Relaxed structures: P63/mcm Ti5Si3(0001) on P63/mmc Sm(0001)

1 cell of Ti5Si3(0001) on 4 of Sm(0001), with [2-1-10] along [11-20]; the film is strained by −2.4% and −2.4% in the plane and +1.1% along its normal. The learned potential PET-MAD placed the film on the substrate, for up to three pairs of terminations. DFT then relaxed up to 6 Å on each side of the interface, with the rest of the substrate held and the rest of the film rigid, and the same atoms of each slab alone.

The strained slab of P63/mcm Ti5Si3(0001) alone (15 Si and 25 Ti atoms), relaxed in r2SCAN+rVV10:
40
Lattice="7.2627 0 0 -3.6313 6.2897 0 0 0 25.6" pbc="T T F"
Si 0.996 0.193 6.93
Si 4.027 2.636 6.932
Si 0.395 4.039 6.938
Ti 3.618 0.194 7.154
Ti -0.916 1.768 7.15
Ti 2.717 4.907 7.153
Ti 1.807 2.287 8.098
Ti -1.827 4.387 8.098
Si 2.562 0.192 9.548
Si -0.387 2.684 9.543
Si 3.244 3.992 9.546
Ti -0.025 0.193 9.563
Ti 4.538 1.752 9.564
Ti 0.907 4.925 9.566
Ti 1.806 2.29 10.828
Ti -1.825 4.385 10.828
Si 1.04 0.193 12.124
Ti 3.646 0.189 12.124
Ti -0.932 1.746 12.126
Si 4.005 2.673 12.126
Si 0.375 4.003 12.124
Ti 2.704 4.935 12.124
Ti 1.805 2.29 13.413
Ti -1.826 4.386 13.413
Ti -0.023 0.191 14.709
Si 2.579 0.192 14.665
Ti 4.537 1.751 14.707
Si -0.395 2.67 14.669
Si 3.237 4.004 14.667
Ti 0.907 4.921 14.706
Ti 1.806 2.288 16.021
Ti -1.826 4.388 16.021
Ti 3.65 0.195 17.111
Ti -0.93 1.741 17.113
Ti 2.7 4.938 17.113
Si 1.059 0.194 17.375
Si 3.995 2.691 17.366
Si 0.364 3.989 17.369
Ti 1.803 2.297 18.583
Ti -1.829 4.382 18.583

The interface (15 Si, 16 Sm and 25 Ti atoms), relaxed in r2SCAN+rVV10:
56
Lattice="7.2627 0 0 -3.6313 6.2897 0 0 0 35.84" pbc="T T F"
Sm 0.002 2.089 6.51
Sm 3.633 2.089 6.51
Sm -1.814 5.234 6.51
Sm 1.817 5.234 6.51
Sm 0.005 0.001 9.294
Sm 3.637 0.001 9.294
Sm -1.81 3.146 9.294
Sm 1.821 3.146 9.294
Sm 1.774 1.037 12.191
Sm 5.482 1.037 12.184
Sm -0.003 4.206 12.247
Sm 3.629 4.244 12.187
Sm 3.584 0.183 14.959
Sm 5.328 3.039 14.959
Sm 1.985 3.122 14.96
Sm 0 0.016 15.659
Ti 0.001 4.211 16.571
Si -0.755 2.081 17.722
Si 2.225 4.622 17.721
Si -1.467 5.931 17.722
Ti 4.507 0.568 17.99
Ti 1.854 2.131 17.989
Ti 4.534 3.645 17.991
Ti 0.001 0.018 19.029
Ti 0.003 4.213 19.092
Ti 2.731 0.55 20.38
Si 0.772 2.107 20.415
Ti 5.44 2.117 20.382
Ti 2.728 3.678 20.381
Si -2.206 4.598 20.414
Si 1.439 5.933 20.414
Ti 0.001 0.019 21.688
Ti 0.002 4.213 21.685
Ti 4.531 0.569 22.977
Si -0.764 2.116 22.976
Ti 1.842 2.112 22.977
Ti 4.526 3.669 22.979
Si 2.2 4.596 22.979
Si -1.43 5.926 22.977
Ti 0.001 0.019 24.261
Ti 0 4.213 24.264
Si 0.77 2.099 25.529
Si -2.213 4.605 25.53
Si 1.448 5.934 25.529
Ti 2.737 0.55 25.553
Ti 5.436 2.121 25.554
Ti 2.727 3.673 25.554
Ti 0.002 4.213 26.833
Ti 0 0.02 26.966
Ti 4.502 0.582 27.94
Ti 1.867 2.135 27.94
Ti 4.533 3.639 27.942
Si -0.741 2.124 28.201
Si 2.183 4.615 28.199
Si -1.436 5.904 28.197
Ti -0.001 4.218 29.371

The strained slab of P63/mcm Ti5Si3(0001) alone (15 Si and 25 Ti atoms), relaxed in r2SCAN+rVV10:
40
Lattice="7.2627 0 0 -3.6313 6.2897 0 0 0 25.92" pbc="T T F"
Ti 0 4.217 6.539
Si -0.779 2.111 7.681
Si 2.214 4.593 7.684
Si -1.433 5.941 7.69
Ti 4.527 0.537 7.999
Ti 1.82 2.134 7.998
Ti 4.552 3.682 7.995
Ti -0.002 0.024 8.936
Ti 0.003 4.213 9.073
Ti 2.736 0.548 10.372
Si 0.769 2.1 10.403
Ti 5.442 2.127 10.37
Ti 2.721 3.682 10.37
Si -2.213 4.609 10.399
Si 1.449 5.938 10.401
Ti 0.001 0.021 11.673
Ti 0.002 4.216 11.659
Ti 4.531 0.572 12.961
Si -0.764 2.119 12.961
Ti 1.842 2.115 12.962
Ti 4.526 3.672 12.964
Si 2.2 4.599 12.964
Si -1.43 5.929 12.962
Ti 0.001 0.022 14.246
Ti 0 4.216 14.248
Ti 2.737 0.553 15.538
Si 0.77 2.102 15.514
Ti 5.436 2.124 15.539
Ti 2.727 3.676 15.539
Si -2.213 4.607 15.515
Si 1.448 5.937 15.514
Ti 0.002 4.216 16.818
Ti 0 0.023 16.951
Ti 4.502 0.585 17.925
Ti 1.867 2.138 17.925
Ti 4.533 3.642 17.927
Si -0.741 2.127 18.186
Si 2.183 4.618 18.184
Si -1.436 5.907 18.182
Ti -0.001 4.221 19.356

The interface (15 Si, 16 Sm and 25 Ti atoms), relaxed in r2SCAN+rVV10:
56
Lattice="7.2627 0 0 -3.6313 6.2897 0 0 0 35.84" pbc="T T F"
Sm 0.002 2.089 6.904
Sm 3.633 2.089 6.904
Sm -1.814 5.234 6.904
Sm 1.817 5.234 6.904
Sm 0.005 0.001 9.688
Sm 3.637 0.001 9.688
Sm -1.81 3.146 9.688
Sm 1.821 3.146 9.688
Sm 3.621 4.319 12.483
Sm 1.811 1.065 12.585
Sm 5.296 1.091 12.606
Sm 0.059 4.228 12.693
Sm -1.797 3.168 15.29
Sm -0.156 0.269 15.389
Sm 2.209 3.034 15.376
Sm -0.098 6.082 16.141
Ti 0.257 2.61 17.462
Ti 3.841 4.605 17.462
Si 6.701 0.464 18.606
Si -1.186 4.327 18.589
Ti 4.75 2.041 18.737
Si 2.408 2.946 18.741
Ti 2.043 0.485 18.915
Ti 1.122 5.212 18.916
Ti 0.191 2.559 19.994
Ti 3.87 4.676 19.984
Si 0.977 0.462 21.349
Ti 5.641 0.454 21.318
Ti 2.936 2.013 21.342
Si 5.262 2.929 21.317
Si 1.647 4.263 21.321
Ti -0.693 5.183 21.34
Ti 0.201 2.559 22.601
Ti 3.838 4.646 22.602
Ti 2.045 0.453 23.893
Si 6.701 0.457 23.893
Ti 4.729 2.009 23.895
Si 2.403 2.937 23.895
Si -1.227 4.266 23.893
Ti 1.103 5.199 23.893
Ti 0.204 2.554 25.184
Ti 3.836 4.649 25.184
Ti 5.632 0.456 26.443
Ti 2.938 2.012 26.439
Ti -0.692 5.189 26.439
Si 0.968 0.457 26.473
Si 5.27 2.942 26.478
Si 1.64 4.261 26.475
Ti 0.205 2.553 27.882
Ti 3.835 4.651 27.883
Ti 2.081 0.46 28.889
Ti 4.719 1.983 28.896
Ti 1.086 5.225 28.893
Si 6.686 0.458 29.001
Si 2.413 2.925 28.999
Si -1.219 4.283 28.997

The strained slab of P63/mcm Ti5Si3(0001) alone (15 Si and 25 Ti atoms), relaxed in r2SCAN+rVV10:
40
Lattice="7.2627 0 0 -3.6313 6.2897 0 0 0 25.6" pbc="T T F"
Ti 0.212 2.578 7.002
Ti 3.844 4.669 7.002
Si 6.715 0.479 8.19
Si 2.409 2.965 8.195
Si -1.224 4.281 8.196
Ti 2.033 0.479 8.502
Ti 4.747 2.043 8.501
Ti 1.118 5.201 8.5
Ti 0.213 2.575 9.564
Ti 3.844 4.674 9.564
Si 0.986 0.48 10.925
Ti 5.652 0.48 10.903
Ti 2.941 2.045 10.905
Si 5.273 2.955 10.924
Si 1.642 4.294 10.923
Ti -0.69 5.205 10.904
Ti 0.214 2.577 12.184
Ti 3.844 4.672 12.185
Ti 2.053 0.476 13.478
Si 6.71 0.481 13.477
Ti 4.738 2.033 13.48
Si 2.412 2.961 13.48
Si -1.218 4.29 13.478
Ti 1.112 5.223 13.478
Ti 0.213 2.577 14.769
Ti 3.845 4.673 14.769
Ti 5.641 0.479 16.028
Ti 2.947 2.035 16.024
Ti -0.683 5.213 16.023
Si 0.977 0.481 16.058
Si 5.279 2.965 16.062
Si 1.649 4.285 16.06
Ti 0.214 2.576 17.467
Ti 3.844 4.675 17.468
Ti 2.089 0.483 18.473
Ti 4.727 2.007 18.48
Ti 1.095 5.249 18.477
Si 6.695 0.481 18.586
Si 2.422 2.948 18.583
Si -1.21 4.307 18.582
